Relaxed structures from a DFT study of interstitial H near the interface of amorphous HfO2 on amorphous InGaZnO4

They can include metastable forms and reference structures, such as a clean host or a free molecule. Learned potentials proposed many of the starting structures, and made any amorphous part.

A periodic cell (Ga20HHf40In20O160Zn20, charge -1), relaxed in HSE06:
261
Lattice="11 0 0 0 11 0 0 0 26.3517" pbc="T T T"
O 7.999 1.11 0.049
O 6.08 8.502 0.127
In 1.721 9.353 0.28
O 4.379 5.866 0.477
O 5.187 0.205 0.575
Ga 0.818 4.355 0.718
O 3.45 8.354 0.72
In 9.656 2.109 0.943
O 10.386 5.64 0.919
Zn 5.208 2.13 1.088
O 0.175 8.008 1.14
O 7.699 9.841 1.512
O 7.194 5.437 1.628
Zn 6.961 7.484 1.566
In 4.863 9.623 1.85
In 9.71 9.55 1.89
O 0.739 10.325 1.889
Zn 7.279 0.658 2.025
In 1.892 1.063 1.95
O 0.705 2.843 1.983
O 1.832 5.388 1.978
Ga 8.982 5.534 2.238
O 3.618 2.196 2.276
In 3.613 6.679 2.256
O 8.752 7.469 2.338
O 6.607 2.452 2.446
Ga 0.624 6.778 2.462
O 9.259 0.9 2.69
O 9.22 3.702 2.663
O 5.369 7.79 2.788
Zn 2.934 3.845 2.907
Zn 6.186 4.28 2.864
O 3.205 10.464 2.869
O 1.95 7.85 3.123
O 5.864 10.88 3.401
O 4.502 4.939 3.465
Ga 1.614 9.645 3.588
Zn 4.239 0.953 3.748
O 10.45 5.957 3.652
In 0.08 3.876 3.804
Zn 8.126 2.492 3.877
O 10.289 9.313 3.946
O 1.202 0.646 4.114
O 7.633 6.005 4.536
In 9.092 7.62 4.526
In 10.17 0.399 4.603
O 1.969 4.071 4.585
In 5.785 7.224 4.752
O 3.669 6.887 4.925
Ga 6.832 10.41 4.86
O 7.272 8.678 5
O 6.758 3.293 5.089
O 10.182 2.668 5.2
O 8.154 0.7 5.253
O 3.715 1.731 5.422
O 2.033 9.461 5.434
In 3.614 4.889 5.545
Ga 7.224 4.847 5.91
In 1.99 0.652 6.099
Zn 5.398 2.198 6.092
Ga 2.98 8.054 6.122
O 5.94 0.114 6.327
O 5.605 5.665 6.304
O 9.883 7.516 6.466
O 10.933 10.757 6.486
O 4.717 8.519 6.717
Zn 0.356 8.803 6.76
Ga 10.59 3.07 6.952
Ga 7.687 1.004 7.101
O 1.789 7.433 7.348
O 0.026 4.784 7.427
O 8.282 4.921 7.418
O 3.261 4.538 7.549
Ga 4.834 10.188 7.48
O 0.961 1.946 7.587
Ga 9.716 6.111 7.592
O 6.422 2.265 7.732
Zn 5.505 7.01 7.73
O 3.088 10.736 7.704
O 9.145 2.193 7.766
Zn 1.702 5.626 8.082
O 8.397 10.6 8.052
In 10.34 0.383 8.399
O 7.131 7.33 8.687
O 0.545 9.535 8.809
In 7.747 3.478 8.946
O 5.692 10.458 9.05
Zn 1.966 2.297 9.166
O 4.444 6.471 9.241
Ga 4.149 4.569 9.253
O 10.179 6.686 9.326
In 7.49 9.238 9.286
Ga 2.311 10.028 9.258
Zn 5.432 1.436 9.489
O 3.868 2.733 9.566
O 6.043 4.516 10.001
O 3.569 8.94 10.009
O 2.34 5.429 10.086
Ga 10.827 8.351 10.05
O 2.077 0.507 10.263
O 10.062 0.902 10.335
O 7.123 1.981 10.299
In 6.251 6.637 10.536
Ga 3.09 7.166 10.535
O 8.942 3.985 10.624
O 9.206 9.029 10.583
Ga 9.533 5.716 10.779
O 1.283 2.822 10.92
O 1.327 7.924 11.027
O 6.382 8.781 11.067
Ga 4.845 9.882 11.106
O 4.907 0.714 11.301
In 8.351 0.747 11.381
Zn 0.591 0.62 11.547
In 3.27 1.905 11.607
Ga 1.611 4.473 11.619
O 8.09 6.479 11.596
Zn 6.736 3.382 11.714
O 4.475 6.758 11.849
O 10.919 5.282 11.89
O 3.36 3.968 12.198
In 9.834 3.291 12.523
In 8.532 8.486 12.54
O 0.192 9.923 12.505
O 4.187 9.47 12.797
O 7.888 2.212 12.89
Ga 4.373 5.273 12.888
Ga 0.991 8.321 12.923
O 7.853 10.502 12.894
O 10.647 1.511 13.071
O 6.099 4.557 13.158
O 2.45 1.087 13.316
O 1.956 6.701 13.348
O 10.31 7.522 13.371
Zn 5.517 8.377 13.517
O 0.936 3.909 13.59
Zn 7.63 5.823 13.668
O 7.19 7.655 13.849
O 9.192 4.678 13.961
Zn 10.284 10.711 13.953
Hf 0.144 5.771 14.123
Zn 3.151 10.407 14.092
Hf 7.261 0.917 14.527
Hf 1.236 2.134 14.564
O 4.182 5.506 14.715
O 1.807 8.883 14.668
O 5.475 2.164 14.81
Hf 2.97 7.218 15.19
O 8.832 10.803 15.249
O 4.749 8.194 15.327
Hf 5.493 4.105 15.361
O 0.529 0.318 15.499
O 10.543 2.692 15.623
O 1.578 5.842 15.688
O 5.999 10.771 15.678
O 8.07 2.242 15.803
O 10.131 5.866 15.917
O 2.543 2.613 15.951
O 7.109 5.086 15.956
O 3.213 10.774 16.002
Hf 9.109 4.114 16.108
Hf 9.77 1.05 16.516
Hf 4.532 1.215 16.467
Hf 1.368 9.768 16.732
Hf 5.939 8.951 16.773
O 7.683 8.046 16.881
O 4.701 3.558 17.047
O 2.549 7.935 17.087
O 10.887 8.197 17.111
Hf 0.573 6.263 17.399
O 0.231 4.134 17.573
Hf 2.214 3.37 17.85
O 10.567 10.591 17.765
O 8.674 4.644 17.947
O 5.299 7.294 17.86
O 5.937 1.321 17.969
Hf 7.066 6.085 17.969
Hf 9.181 8.759 18.117
O 3.482 1.671 18.165
O 9.476 1.957 18.279
O 2.185 5.42 18.43
O 2.277 10.159 18.419
O 5.168 9.762 18.505
O 8.068 10.423 18.455
Hf 3.594 8.323 18.931
O 1.211 2.119 19.036
O 6.166 4.774 19.035
Hf 5.226 2.984 19.066
O 8.303 7.161 19.185
Hf 10.121 3.723 19.27
O 10.711 6.027 19.335
H 3.397 3.692 19.367
Hf 9.834 0.388 19.637
Hf 6.434 0.19 19.69
Hf 2.681 0.698 19.742
O 1.631 7.872 19.664
O 10.066 9.107 19.944
O 6.961 2.246 20.093
Hf 1.63 5.923 20.342
O 3.89 6.783 20.299
O 4.654 1.205 20.39
O 8.78 4.62 20.583
O 3.267 9.733 20.616
O 0.706 0.131 20.673
O 9.946 2.13 20.7
O 0.637 4.122 20.755
O 8.236 0.085 20.865
Hf 9.349 6.532 20.911
O 5.021 3.752 21.081
Hf 0.82 9.107 21.064
O 6.068 9.869 21.449
O 2.502 2.017 21.453
Hf 7.278 3.572 21.54
O 0.229 7.058 21.723
Hf 0.59 2.3 21.778
O 8.05 7.824 21.825
Hf 4.577 5.694 21.88
O 6.587 5.427 22.169
O 2.468 5.78 22.187
Hf 8.005 9.743 22.33
Hf 4.258 2.307 22.412
Hf 4.251 9.37 22.363
O 2.156 8.691 22.629
O 10.168 9.528 22.587
O 4.173 0.271 22.947
O 9.045 5.759 22.906
O 6.253 2.394 22.974
O 8.713 2.987 23.02
O 5.008 7.47 22.973
O 4.133 4.25 23.334
O 0.712 0.819 23.457
O 0.451 3.363 23.515
Hf 7.328 6.79 23.541
Hf 1.526 6.987 23.484
O 8.614 0.145 23.958
O 7.259 8.818 24.071
Hf 9.735 4.363 24.195
Hf 10.505 10.424 24.347
Hf 7.55 1.936 24.441
O 3.309 2.093 24.402
O 0.105 6.02 24.622
O 4.003 9.345 24.591
O 6.202 0.365 24.677
O 5.881 5.967 24.845
O 2.97 6.427 24.754
O 0.662 8.65 24.921
Hf 4.198 0.303 25.016
Hf 1.239 2.07 24.997
Hf 3.953 4.453 25.301
O 8.453 6.476 25.303
O 8.214 3.653 25.39
Hf 4.589 7.503 25.373
Hf 7.369 10.046 25.781
O 10.866 0.802 25.917
O 10.707 3.348 25.912
Hf 10.159 7.277 25.859
O 9.35 9.281 25.86
O 5.466 3.293 25.954
O 2.229 3.727 26.046
O 2.416 0.388 26.204
Zn 6.867 4.833 26.151

A periodic cell (Ga20HHf40In20O160Zn20, net moment 1 μB), relaxed in HSE06:
261
Lattice="11 0 0 0 11 0 0 0 26.3517" pbc="T T T"
O 7.977 1.077 0.027
O 6.091 8.419 0.087
In 1.711 9.295 0.302
O 4.358 5.785 0.42
O 5.167 0.134 0.541
Ga 0.804 4.316 0.72
O 3.458 8.299 0.692
O 10.319 5.565 0.82
In 9.636 2.066 0.983
Zn 5.21 2.088 1.088
O 0.189 7.936 1.12
O 7.669 9.807 1.474
O 7.177 5.405 1.639
Zn 6.959 7.462 1.592
In 9.69 9.529 1.904
In 4.848 9.586 1.869
O 0.724 10.28 1.865
In 1.872 1.022 1.974
O 0.694 2.802 1.963
O 1.811 5.361 1.95
Zn 7.276 0.611 2.051
O 3.613 2.151 2.248
Ga 8.981 5.494 2.209
In 3.631 6.604 2.248
O 8.772 7.451 2.274
O 6.634 2.418 2.398
Ga 0.652 6.763 2.483
O 9.22 3.648 2.642
O 9.271 0.794 2.663
O 5.362 7.758 2.774
Zn 2.946 3.79 2.929
O 3.188 10.429 2.853
Zn 6.221 4.231 2.962
O 1.983 7.829 3.103
O 4.493 4.917 3.426
O 5.852 10.852 3.395
O 10.436 5.924 3.602
Ga 1.598 9.607 3.604
Zn 4.224 0.918 3.75
In 0.082 3.846 3.803
Zn 8.14 2.467 3.906
O 10.325 9.267 3.937
O 1.196 0.609 4.099
O 7.638 6.004 4.504
In 9.101 7.593 4.519
In 10.171 0.362 4.616
O 1.967 4.058 4.578
In 5.781 7.232 4.764
O 3.669 6.858 4.937
Ga 6.828 10.407 4.864
O 6.732 3.332 5.02
O 7.29 8.678 4.963
O 8.148 0.715 5.228
O 10.176 2.64 5.193
O 3.704 1.711 5.407
O 2.038 9.434 5.44
In 3.633 4.854 5.557
Ga 7.239 4.856 5.896
In 1.992 0.634 6.103
Zn 5.377 2.224 6.084
Ga 2.993 8.032 6.137
O 5.951 0.119 6.33
O 5.627 5.67 6.311
O 9.907 7.51 6.454
O 10.941 10.745 6.489
O 4.739 8.515 6.709
Zn 0.374 8.796 6.77
Ga 10.605 3.066 6.945
Ga 7.692 1.016 7.094
O 0.047 4.777 7.426
O 8.302 4.929 7.401
O 1.809 7.441 7.388
Ga 4.848 10.184 7.479
O 0.966 1.935 7.6
O 3.273 4.533 7.575
Ga 9.743 6.109 7.584
O 6.43 2.29 7.704
Zn 5.529 7.011 7.734
O 3.105 10.734 7.708
O 9.154 2.198 7.761
O 8.412 10.615 8.046
Zn 1.718 5.624 8.084
In 10.354 0.396 8.407
O 7.155 7.337 8.701
O 0.567 9.555 8.825
In 7.767 3.498 8.92
O 5.704 10.457 9.057
Zn 1.991 2.299 9.165
Ga 4.174 4.576 9.259
O 4.471 6.484 9.26
O 10.213 6.69 9.325
In 7.517 9.248 9.279
Ga 2.336 10.037 9.264
Zn 5.449 1.439 9.467
O 3.892 2.735 9.584
O 6.063 4.53 10.019
Ga 10.859 8.353 10.048
O 3.595 8.953 10.031
O 2.369 5.441 10.113
O 2.121 0.512 10.284
O 7.139 1.998 10.267
O 10.071 0.926 10.352
In 6.28 6.651 10.537
Ga 3.116 7.182 10.538
O 8.954 4.002 10.627
O 9.239 9.041 10.588
Ga 9.569 5.727 10.774
O 1.304 2.812 10.938
O 1.35 7.938 11.055
O 6.429 8.807 11.098
Ga 4.876 9.9 11.108
O 4.978 0.727 11.322
In 8.325 0.742 11.344
Zn 0.606 0.639 11.535
In 3.321 1.901 11.6
Ga 1.645 4.466 11.61
O 8.125 6.483 11.609
Zn 6.756 3.403 11.674
O 10.949 5.278 11.903
O 4.51 6.789 11.878
O 3.393 3.97 12.216
In 9.835 3.303 12.492
In 8.547 8.493 12.523
O 0.24 9.977 12.553
O 4.216 9.493 12.81
O 7.898 2.228 12.875
Ga 4.408 5.281 12.877
Ga 1.017 8.369 12.934
O 7.986 10.54 12.944
O 10.681 1.553 13.102
O 6.147 4.573 13.153
O 2.511 1.098 13.329
O 1.986 6.758 13.404
O 10.348 7.543 13.368
Zn 5.525 8.345 13.481
O 1 3.939 13.614
Zn 7.691 5.858 13.64
O 7.213 7.679 13.856
Zn 10.201 10.745 13.92
O 9.249 4.701 13.973
Hf 0.196 5.798 14.111
Zn 3.226 10.435 14.128
Hf 7.287 0.974 14.528
Hf 1.252 2.133 14.498
O 4.246 5.54 14.718
O 1.85 8.922 14.73
O 5.494 2.183 14.802
Hf 3.011 7.228 15.206
Hf 5.603 4.152 15.293
O 4.754 8.264 15.334
O 8.826 10.85 15.314
O 0.534 0.341 15.511
O 10.615 2.724 15.662
O 1.657 5.805 15.735
O 6.012 10.863 15.735
O 8.11 2.328 15.771
O 2.605 2.604 15.922
O 7.166 5.184 15.927
O 10.195 5.969 15.916
O 3.255 10.864 16.047
Hf 9.185 4.19 16.095
Hf 9.791 1.102 16.524
Hf 4.559 1.329 16.488
Hf 1.369 9.822 16.697
Hf 5.931 9.029 16.773
O 7.665 8.111 16.881
O 4.906 3.563 17.015
O 2.514 7.909 17.124
O 10.896 8.263 17.098
Hf 0.64 6.375 17.381
O 0.158 4.225 17.503
Hf 2.042 3.389 17.683
O 10.538 10.632 17.793
O 8.633 4.663 17.922
Hf 7.058 6.134 17.94
O 5.278 7.371 17.86
O 5.929 1.338 18.042
Hf 9.174 8.819 18.092
O 9.409 1.982 18.301
O 3.51 2.04 18.352
O 2.305 10.26 18.383
O 2.259 5.258 18.514
O 8.041 10.452 18.518
O 5.172 9.814 18.557
O 1.108 2.135 18.9
Hf 3.595 8.388 18.93
Hf 5.358 3.062 19.041
O 6.101 4.913 19.091
O 8.325 7.193 19.142
Hf 10.124 3.741 19.223
O 10.745 6.051 19.285
O 1.605 7.899 19.633
Hf 6.386 0.171 19.75
Hf 9.77 0.424 19.653
Hf 2.638 0.752 19.738
O 10.032 9.121 19.948
O 6.91 2.431 20.211
Hf 1.602 5.95 20.342
O 3.885 6.932 20.331
O 8.803 4.673 20.448
O 4.662 1.236 20.466
O 0.669 0.181 20.645
O 4.114 3.901 20.625
O 3.202 9.81 20.615
O 9.861 2.202 20.736
H 3.219 3.517 20.694
O 0.634 4.122 20.734
Hf 9.355 6.558 20.843
O 8.178 0.127 20.919
Hf 0.793 9.142 21.053
O 2.446 2.073 21.426
O 6.04 9.828 21.445
Hf 7.652 3.559 21.686
O 0.193 7.063 21.71
Hf 0.516 2.332 21.849
O 8.044 7.749 21.828
Hf 4.518 5.751 21.858
O 6.47 5.21 22.066
O 2.435 5.795 22.169
Hf 4.209 9.329 22.347
Hf 7.994 9.696 22.346
Hf 4.269 2.205 22.437
O 2.136 8.684 22.598
O 10.153 9.526 22.563
O 8.893 5.483 22.784
O 4.116 0.231 22.941
O 6.267 2.451 22.903
O 5.032 7.428 22.927
O 8.852 2.801 23.17
O 4.145 4.182 23.22
O 0.666 0.822 23.439
O 0.47 3.397 23.547
Hf 7.271 6.683 23.486
Hf 1.495 6.994 23.493
O 8.554 0.053 23.978
O 7.238 8.725 24.041
Hf 9.701 4.377 24.316
O 3.311 2.063 24.371
Hf 10.467 10.399 24.363
Hf 7.483 1.907 24.499
O 6.155 0.331 24.635
O 0.057 6.022 24.568
O 4.002 9.283 24.551
O 2.967 6.382 24.687
O 5.849 5.885 24.794
O 0.644 8.62 24.909
Hf 4.157 0.237 25.036
Hf 1.208 2.033 25.01
Hf 3.931 4.379 25.219
O 8.484 6.382 25.15
O 8.119 3.659 25.391
Hf 4.582 7.443 25.391
O 9.318 9.223 25.838
Hf 7.335 9.995 25.758
O 10.835 0.751 25.9
O 5.433 3.197 25.883
O 10.671 3.278 25.918
Hf 10.127 7.257 25.86
O 2.195 3.707 25.994
O 2.385 0.354 26.174
Zn 6.757 4.78 26.209

A periodic cell (Ga20Hf40In20O160Zn20), relaxed in r2SCAN:
260
Lattice="11 0 0 0 11 0 0 0 26.3517" pbc="T T T"
O 7.943 1.056 0.051
O 6.081 8.409 0.11
In 1.739 9.294 0.268
O 5.193 0.122 0.516
O 4.431 5.73 0.454
Ga 0.852 4.328 0.721
O 3.469 8.263 0.692
In 9.609 2.108 0.931
O 10.367 5.583 0.883
Zn 5.247 2.062 1.038
O 0.205 7.952 1.13
O 7.652 9.788 1.514
Zn 6.984 7.477 1.59
O 7.194 5.412 1.659
In 4.869 9.571 1.841
In 1.898 1.036 1.929
In 9.707 9.551 1.872
O 0.755 10.286 1.868
Zn 7.282 0.607 2.045
O 0.729 2.823 1.983
O 1.847 5.361 1.978
O 3.658 2.163 2.221
Ga 8.997 5.502 2.237
In 3.651 6.604 2.231
O 8.787 7.451 2.305
O 6.636 2.421 2.392
Ga 0.66 6.764 2.48
O 9.278 0.824 2.653
O 9.225 3.654 2.658
O 5.384 7.748 2.791
Zn 2.957 3.783 2.914
Zn 6.207 4.226 2.908
O 3.217 10.44 2.85
O 1.993 7.826 3.129
O 5.864 10.863 3.396
O 4.514 4.893 3.466
O 10.462 5.929 3.641
Ga 1.621 9.615 3.588
Zn 4.247 0.936 3.727
In 0.102 3.845 3.799
Zn 8.136 2.458 3.875
O 10.342 9.289 3.935
O 1.228 0.636 4.096
O 7.662 6 4.527
In 9.127 7.607 4.52
In 10.192 0.383 4.596
O 1.992 4.026 4.588
In 5.799 7.218 4.773
O 3.683 6.846 4.944
Ga 6.845 10.403 4.854
O 6.755 3.301 5.034
O 7.307 8.676 4.993
O 8.164 0.715 5.224
O 10.193 2.645 5.202
O 3.733 1.753 5.387
O 2.067 9.449 5.44
In 3.648 4.834 5.56
Ga 7.258 4.833 5.897
In 2.018 0.649 6.091
Zn 5.41 2.196 6.074
Ga 3.004 8.03 6.131
O 5.962 0.117 6.325
O 5.637 5.633 6.326
O 9.921 7.531 6.469
O 10.962 10.753 6.482
O 4.759 8.502 6.713
Zn 0.393 8.809 6.77
Ga 10.622 3.076 6.948
Ga 7.712 1.012 7.088
O 0.065 4.789 7.428
O 8.328 4.92 7.397
O 1.822 7.444 7.392
Ga 4.867 10.175 7.48
O 0.992 1.947 7.597
O 3.272 4.515 7.575
Ga 9.754 6.122 7.591
O 6.443 2.287 7.701
Zn 5.551 6.994 7.734
O 3.128 10.749 7.706
O 9.172 2.194 7.758
O 8.434 10.604 8.032
Zn 1.73 5.63 8.099
In 10.38 0.397 8.406
O 7.188 7.307 8.684
O 0.585 9.551 8.816
In 7.786 3.492 8.927
O 5.728 10.46 9.054
Zn 1.995 2.308 9.172
Ga 4.184 4.564 9.261
O 4.487 6.472 9.25
O 10.239 6.7 9.326
In 7.534 9.233 9.27
Ga 2.356 10.032 9.259
Zn 5.464 1.436 9.467
O 3.905 2.72 9.576
O 6.078 4.508 10.012
O 3.623 8.941 10.003
O 2.378 5.431 10.102
Ga 10.874 8.366 10.063
O 2.127 0.506 10.28
O 7.161 1.98 10.265
O 10.104 0.935 10.351
In 6.301 6.631 10.548
Ga 3.129 7.175 10.536
O 8.99 3.999 10.604
O 9.249 9.058 10.588
Ga 9.591 5.728 10.776
O 1.312 2.814 10.936
O 1.373 7.938 11.055
O 6.439 8.788 11.082
Ga 4.894 9.889 11.107
O 4.998 0.72 11.318
In 8.358 0.717 11.353
Zn 0.63 0.612 11.55
In 3.331 1.891 11.613
Ga 1.656 4.468 11.63
O 8.149 6.481 11.614
Zn 6.761 3.372 11.688
O 10.966 5.285 11.907
O 4.518 6.781 11.872
O 3.412 3.965 12.205
In 9.859 3.285 12.49
In 8.561 8.48 12.544
O 0.216 9.938 12.53
O 4.214 9.475 12.798
O 7.911 2.213 12.871
Ga 4.428 5.273 12.885
O 7.928 10.511 12.932
Ga 1.037 8.345 12.95
O 10.682 1.508 13.09
O 6.164 4.561 13.137
O 2.505 1.055 13.323
O 1.999 6.71 13.391
O 10.359 7.525 13.389
Zn 5.523 8.332 13.486
O 0.998 3.904 13.604
Zn 7.696 5.831 13.698
O 7.203 7.651 13.861
Zn 10.232 10.706 13.939
O 9.261 4.678 13.978
Hf 0.193 5.773 14.134
Zn 3.251 10.405 14.149
Hf 7.278 0.947 14.529
Hf 1.26 2.101 14.513
O 4.255 5.516 14.723
O 1.86 8.893 14.708
O 5.487 2.166 14.799
Hf 3.015 7.191 15.209
Hf 5.604 4.123 15.318
O 4.744 8.254 15.322
O 8.831 10.814 15.292
O 0.537 0.303 15.502
O 10.615 2.683 15.657
O 1.647 5.771 15.737
O 6.013 10.832 15.724
O 8.103 2.298 15.775
O 2.602 2.59 15.924
O 7.186 5.164 15.907
O 10.184 5.949 15.934
Hf 9.198 4.159 16.124
O 3.254 10.836 16.053
Hf 9.783 1.066 16.53
Hf 4.556 1.312 16.504
Hf 1.362 9.789 16.711
Hf 5.933 9.004 16.773
O 7.665 8.082 16.865
O 4.902 3.568 17.037
O 2.508 7.87 17.116
O 10.896 8.232 17.094
Hf 0.651 6.354 17.41
O 0.135 4.193 17.505
Hf 2.024 3.347 17.707
O 5.264 7.321 17.832
O 10.546 10.6 17.795
O 8.607 4.619 17.943
Hf 7.045 6.105 17.942
O 5.907 1.306 18.034
Hf 9.168 8.777 18.099
O 3.491 2.005 18.347
O 9.403 1.962 18.296
O 2.293 10.219 18.386
O 2.264 5.21 18.518
O 8.05 10.422 18.498
O 5.176 9.763 18.558
O 1.077 2.088 18.911
Hf 3.596 8.333 18.931
Hf 5.322 3.056 19.102
O 6.11 4.903 19.127
O 8.303 7.155 19.138
Hf 10.1 3.733 19.246
O 10.738 6.008 19.291
Hf 9.771 0.406 19.65
O 1.6 7.833 19.609
Hf 6.38 0.148 19.74
Hf 2.636 0.721 19.75
O 10.031 9.007 19.958
O 6.933 2.352 20.164
O 3.88 6.859 20.301
O 4.652 1.165 20.436
Hf 1.622 5.885 20.364
O 8.803 4.672 20.5
O 0.631 0.117 20.634
O 3.184 9.745 20.612
O 9.826 2.18 20.748
O 0.623 4.088 20.744
O 4.348 3.78 20.788
O 8.188 0.092 20.91
Hf 9.364 6.578 20.864
Hf 0.812 9.088 21.044
O 2.396 1.937 21.448
O 6.037 9.807 21.446
Hf 7.615 3.494 21.649
O 0.221 7.028 21.721
Hf 0.507 2.306 21.843
Hf 4.567 5.612 21.775
O 8.017 7.762 21.816
O 6.546 5.2 22.117
O 2.472 5.764 22.185
Hf 4.22 2.283 22.338
Hf 4.216 9.305 22.35
Hf 7.981 9.7 22.363
O 2.138 8.657 22.616
O 10.135 9.504 22.58
O 8.984 5.586 22.831
O 4.111 0.221 22.904
O 6.244 2.418 22.887
O 5.037 7.384 22.954
O 8.8 2.843 23.186
O 4.175 4.208 23.276
O 0.647 0.81 23.452
O 0.469 3.393 23.539
Hf 7.287 6.681 23.485
Hf 1.53 6.955 23.501
O 8.549 0.073 23.997
O 7.242 8.718 24.073
O 3.295 2.077 24.346
Hf 9.721 4.379 24.306
Hf 10.454 10.403 24.363
Hf 7.418 1.946 24.524
O 6.158 0.309 24.611
O 0.091 6.005 24.613
O 4.002 9.277 24.56
O 5.888 5.86 24.817
O 2.97 6.356 24.755
O 0.635 8.618 24.909
Hf 4.163 0.259 24.967
Hf 1.226 2.037 25.003
Hf 3.995 4.346 25.249
O 8.482 6.36 25.217
Hf 4.607 7.425 25.338
O 8.211 3.622 25.497
O 5.551 3.114 25.799
Hf 7.319 9.998 25.769
O 10.835 0.77 25.926
O 10.731 3.312 25.923
Hf 10.142 7.253 25.87
O 9.316 9.233 25.885
O 2.258 3.677 26.04
O 2.404 0.359 26.161
Zn 6.847 4.822 26.2
